Relaxed structures from a DFT study of the Σ99 (771)[1-10] symmetric tilt grain boundary in fcc Au

They can include metastable forms and reference structures, such as a clean host or a free molecule. Learned potentials proposed many of the starting structures, and made any amorphous part.

One form of the boundary (Au60), relaxed in r2SCAN:
60
Lattice="2.9164 0 0 -1.4582 14.5091 0 0 0 25.3669" pbc="T T T"
Au 1.458 8.241 0.15
Au 1.459 3.902 0.376
Au 1.458 0 0.875
Au -0.001 10.607 1.375
Au 0 6.268 1.601
Au 0 2.082 2.186
Au 1.457 12.759 2.655
Au 1.457 8.68 2.932
Au 1.458 4.316 3.172
Au 1.457 0.323 3.993
Au -0.001 10.917 4.311
Au -0.001 6.688 4.371
Au -0.002 2.353 5.326
Au 1.457 13.074 5.747
Au 1.457 8.897 5.782
Au 1.456 4.673 5.874
Au 1.457 0.676 7.217
Au -0.002 6.826 7.217
Au -0.001 11.023 7.217
Au 1.456 4.673 8.56
Au 1.457 8.897 8.652
Au 1.457 13.074 8.687
Au -0.002 2.353 9.108
Au -0.001 6.688 10.063
Au -0.001 10.917 10.123
Au 1.457 0.323 10.441
Au 1.458 4.316 11.262
Au 1.457 8.68 11.502
Au 1.457 12.759 11.779
Au 0 2.082 12.248
Au 0 6.268 12.833
Au -0.001 10.607 13.059
Au 1.458 0 13.559
Au 1.459 3.902 14.058
Au 1.458 8.241 14.284
Au 1.458 12.427 14.869
Au 0.001 1.75 15.338
Au 0.001 5.829 15.615
Au 0 10.193 15.856
Au 0.001 14.187 16.676
Au 1.459 3.592 16.994
Au 1.46 7.822 17.054
Au 1.46 12.156 18.009
Au 0.001 1.435 18.431
Au 0.002 5.612 18.465
Au 0.002 9.836 18.557
Au 1.46 3.486 19.9
Au 1.46 7.683 19.9
Au 0.002 13.833 19.9
Au 0.002 9.836 21.244
Au 0.002 5.612 21.336
Au 0.001 1.435 21.37
Au 1.46 12.156 21.791
Au 1.46 7.822 22.747
Au 1.459 3.592 22.807
Au 0.001 14.187 23.124
Au 0 10.193 23.945
Au 0.001 5.829 24.186
Au 0.001 1.75 24.463
Au 1.458 12.427 24.932

One form of the boundary (Au64), relaxed in r2SCAN:
64
Lattice="2.9164 0 0 -1.4582 14.5091 0 0 0 27.0508" pbc="T T T"
Au 0.729 5.184 0.61
Au 0.729 1.168 0.912
Au -0.729 11.67 1.102
Au -0.729 7.462 1.427
Au 2.187 3.248 2.28
Au 0.729 13.812 2.534
Au 0.729 9.675 2.611
Au 0.729 5.251 3.672
Au 0.729 1.424 3.984
Au -0.729 11.804 4.023
Au -0.729 7.588 4.131
Au 2.187 3.493 5.473
Au 0.729 9.731 5.473
Au 0.729 13.901 5.473
Au -0.729 7.588 6.816
Au -0.729 11.804 6.924
Au 0.729 1.424 6.963
Au 0.729 5.251 7.274
Au 0.729 9.675 8.335
Au 0.729 13.812 8.412
Au 2.187 3.248 8.666
Au -0.729 7.462 9.519
Au -0.729 11.67 9.845
Au 0.729 1.168 10.035
Au 0.729 5.184 10.337
Au 0.729 9.506 11.207
Au 0.729 13.572 11.425
Au 2.187 3.062 11.666
Au -0.729 7.255 12.236
Au -0.729 11.447 12.806
Au 0.729 0.937 13.047
Au 0.729 5.004 13.265
Au 0.729 9.325 14.135
Au 0.729 13.341 14.437
Au 2.187 2.84 14.627
Au 2.187 7.047 14.953
Au -0.729 11.261 15.806
Au 0.729 0.697 16.06
Au 0.729 4.834 16.137
Au 0.729 9.258 17.198
Au 2.187 2.705 17.548
Au 0.729 13.085 17.509
Au 2.187 6.921 17.656
Au 0.729 0.608 18.999
Au 0.729 4.778 18.999
Au -0.729 11.016 18.999
Au 2.187 6.921 20.342
Au 2.187 2.705 20.45
Au 0.729 13.085 20.488
Au 0.729 9.258 20.8
Au 0.729 0.697 21.938
Au 0.729 4.834 21.861
Au -0.729 11.261 22.192
Au 2.187 7.047 23.045
Au 2.187 2.84 23.371
Au 0.729 13.341 23.561
Au 0.729 9.325 23.863
Au 0.729 5.004 24.732
Au 0.729 0.937 24.95
Au -0.729 11.447 25.192
Au -0.729 7.255 25.761
Au 2.187 3.062 26.331
Au 0.729 13.572 26.573
Au 0.729 9.506 26.79

One form of the boundary (Au62), relaxed in r2SCAN:
62
Lattice="2.9164 0 0 -1.4582 14.5091 0 0 0 26.1173" pbc="T T T"
Au 0.729 9.405 0.281
Au 0.729 5.333 0.997
Au 0.729 1.28 1.354
Au -0.729 11.652 1.492
Au -0.729 7.397 2.269
Au 2.187 3.46 2.704
Au 0.729 13.859 2.872
Au 0.729 9.649 3.031
Au 0.729 5.566 4.038
Au 0.729 1.542 4.287
Au -0.729 11.83 4.323
Au 2.187 3.676 5.731
Au -0.729 7.339 5.731
Au 0.729 9.709 5.731
Au 0.729 13.975 5.731
Au -0.729 11.83 7.139
Au 0.729 1.542 7.175
Au 0.729 5.566 7.424
Au 0.729 9.649 8.431
Au 0.729 13.859 8.59
Au 2.187 3.46 8.758
Au -0.729 7.397 9.193
Au -0.729 11.652 9.97
Au 0.729 1.28 10.108
Au 0.729 5.333 10.465
Au 0.729 9.405 11.181
Au 0.729 13.572 11.488
Au 2.187 3.158 11.701
Au -0.729 7.255 12.26
Au -0.729 11.351 12.82
Au 0.729 0.937 13.033
Au 0.729 5.104 13.339
Au 0.729 9.176 14.055
Au 0.729 13.229 14.413
Au 2.187 2.858 14.55
Au 2.187 7.112 15.328
Au -0.729 11.049 15.762
Au 0.729 0.65 15.931
Au 0.729 4.86 16.09
Au 0.729 8.943 17.096
Au 0.729 12.967 17.345
Au 2.187 2.679 17.382
Au 0.729 0.535 18.79
Au 0.729 4.8 18.79
Au 2.187 7.17 18.79
Au -0.729 10.833 18.79
Au 2.187 2.679 20.197
Au 0.729 12.967 20.234
Au 0.729 8.943 20.483
Au 0.729 4.86 21.489
Au 0.729 0.65 21.648
Au -0.729 11.049 21.817
Au 2.187 7.112 22.251
Au 2.187 2.858 23.029
Au 0.729 13.229 23.166
Au 0.729 9.176 23.524
Au 0.729 5.104 24.24
Au 0.729 0.937 24.546
Au -0.729 11.351 24.76
Au -0.729 7.255 25.319
Au 2.187 3.158 25.878
Au 0.729 13.572 26.092

The cleaved cell (Au60), relaxed in r2SCAN:
60
Lattice="2.9164 0 0 -1.4582 14.5091 0 0 0 38.3669" pbc="T T F"
Au 1.46 2.595 6.744
Au 0.002 0.307 7.381
Au 0.002 9.571 7.389
Au 0.002 4.942 7.515
Au 1.46 11.926 7.688
Au 1.46 7.293 8.335
Au 1.46 3.217 9.404
Au 0.002 13.569 9.473
Au 0.002 9.365 10.094
Au 0.002 5.55 10.345
Au 0.002 1.216 10.777
Au 1.46 11.638 11.096
Au 1.46 7.551 11.725
Au 1.46 3.47 12.125
Au 0.002 13.819 12.389
Au 0.002 9.805 12.896
Au 0.002 5.656 13.334
Au 0.002 1.505 13.707
Au 1.46 11.983 14.104
Au 1.46 7.872 14.592
Au 1.46 3.729 14.962
Au 0.002 14.146 15.346
Au 0.002 10.076 15.78
Au 0.002 5.946 16.229
Au 0.002 1.838 16.615
Au 1.46 12.264 17.041
Au 1.46 8.154 17.478
Au 1.46 4.037 17.864
Au 0.002 14.456 18.269
Au 0.002 10.353 18.691
Au 0.002 6.235 19.123
Au 0.002 2.14 19.526
Au 1.46 12.55 19.94
Au 1.46 8.44 20.368
Au 1.46 4.328 20.777
Au 1.46 0.241 21.177
Au 0.002 10.648 21.595
Au 0.002 6.521 22.023
Au 0.002 2.426 22.45
Au 1.46 12.858 22.843
Au 1.46 8.734 23.249
Au 1.46 4.601 23.693
Au 1.46 0.54 24.102
Au 0.002 10.972 24.488
Au 0.002 6.792 24.906
Au 0.002 2.718 25.389
Au 1.46 13.184 25.77
Au 1.46 9.047 26.086
Au 1.46 4.87 26.623
Au 1.46 0.839 27.013
Au 0.002 11.327 27.388
Au 0.002 7.093 27.755
Au 0.002 3.098 28.443
Au 1.46 13.417 28.845
Au 1.46 9.312 28.854
Au 1.46 5.237 29.575
Au 1.46 1.116 29.811
Au 0.002 11.533 30.349
Au 0.002 7.306 30.727
Au 1.46 9.514 31.623

The cleaved cell (Au60), relaxed in r2SCAN under constraints:
60
Lattice="2.9164 0 0 -1.4582 14.5091 0 0 0 38.3669" pbc="T T F"
Au 0 6.929 6.177
Au 1.458 4.685 7.042
Au 1.458 8.986 7.41
Au 0 2.541 8.089
Au 0 6.657 8.913
Au 0 10.88 8.855
Au 1.458 0.413 9.182
Au 1.458 4.356 9.959
Au 1.458 8.699 10.312
Au 1.458 12.81 10.331
Au 0 2.123 11.073
Au 0 6.245 11.62
Au 0 10.703 11.806
Au 1.458 0 12.318
Au 1.458 3.902 12.817
Au 1.458 8.241 13.043
Au 1.458 12.427 13.628
Au 0 1.75 14.097
Au 0 5.829 14.374
Au 0 10.193 14.614
Au 0 14.187 15.435
Au 1.458 3.592 15.753
Au 1.458 7.822 15.813
Au 1.458 12.156 16.768
Au 0 1.435 17.189
Au 0 5.612 17.224
Au 0 9.836 17.316
Au 1.458 3.486 18.659
Au 1.458 7.683 18.659
Au 0 13.833 18.659
Au 0 9.836 20.003
Au 0 1.435 20.129
Au 0 5.612 20.094
Au 1.458 12.156 20.55
Au 1.458 7.822 21.506
Au 1.458 3.592 21.566
Au 0 14.187 21.883
Au 0 10.193 22.704
Au 0 5.829 22.945
Au 0 1.75 23.221
Au 1.458 12.427 23.691
Au 1.458 8.241 24.275
Au 1.458 3.902 24.501
Au 1.458 0 25.001
Au 0 10.441 25.487
Au 0 6.221 25.788
Au 0 2.17 26.281
Au 1.458 12.628 26.639
Au 1.458 8.38 27.126
Au 1.458 4.366 27.425
Au 1.458 0.337 27.94
Au 0 10.599 28.296
Au 0 6.598 28.889
Au 0 2.394 29.394
Au 1.458 12.808 29.414
Au 1.458 8.709 30.085
Au 1.458 4.624 30.237
Au 1.458 0.482 30.887
Au 0 10.78 31.246
Au 1.458 12.975 32.19

The cleaved cell (Au60), relaxed in r2SCAN under constraints:
60
Lattice="2.9164 0 0 -1.4582 14.5091 0 0 0 38.3669" pbc="T T F"
Au 1.458 4.612 6.51
Au 0 2.379 7.323
Au 0 6.605 7.813
Au 0 10.708 8.333
Au 1.458 0.309 8.47
Au 1.458 4.364 9.282
Au 1.458 8.493 9.304
Au 1.458 12.739 9.679
Au 0 2.113 10.3
Au 0 6.33 10.767
Au 0 10.544 11.093
Au 1.458 0 11.541
Au 1.458 3.902 12.041
Au 1.458 8.241 12.267
Au 1.458 12.427 12.852
Au 0 1.75 13.321
Au 0 5.829 13.598
Au 0 10.193 13.838
Au 0 14.187 14.659
Au 1.458 3.592 14.977
Au 1.458 7.822 15.037
Au 1.458 12.156 15.992
Au 0 1.435 16.413
Au 0 5.612 16.448
Au 0 9.836 16.54
Au 1.458 3.486 17.883
Au 1.458 7.683 17.883
Au 0 13.833 17.883
Au 0 9.836 19.226
Au 0 5.612 19.318
Au 0 1.435 19.353
Au 1.458 12.156 19.774
Au 1.458 7.822 20.729
Au 1.458 3.592 20.789
Au 0 14.187 21.107
Au 0 10.193 21.928
Au 0 5.829 22.168
Au 0 1.75 22.445
Au 1.458 12.427 22.914
Au 1.458 8.241 23.499
Au 1.458 3.902 23.725
Au 1.458 0 24.225
Au 0 10.5 24.714
Au 0 6.182 25.002
Au 0 2.15 25.494
Au 1.458 12.686 25.917
Au 1.458 8.465 26.282
Au 1.458 4.294 26.721
Au 1.458 0.376 27.225
Au 0 10.718 27.557
Au 0 6.521 27.882
Au 0 2.525 28.629
Au 1.458 12.874 28.759
Au 1.458 8.78 29.077
Au 1.458 4.673 29.7
Au 1.458 0.656 30.15
Au 0 10.975 30.591
Au 0 6.753 30.83
Au 1.458 13.219 31.528
Au 1.458 8.907 31.857
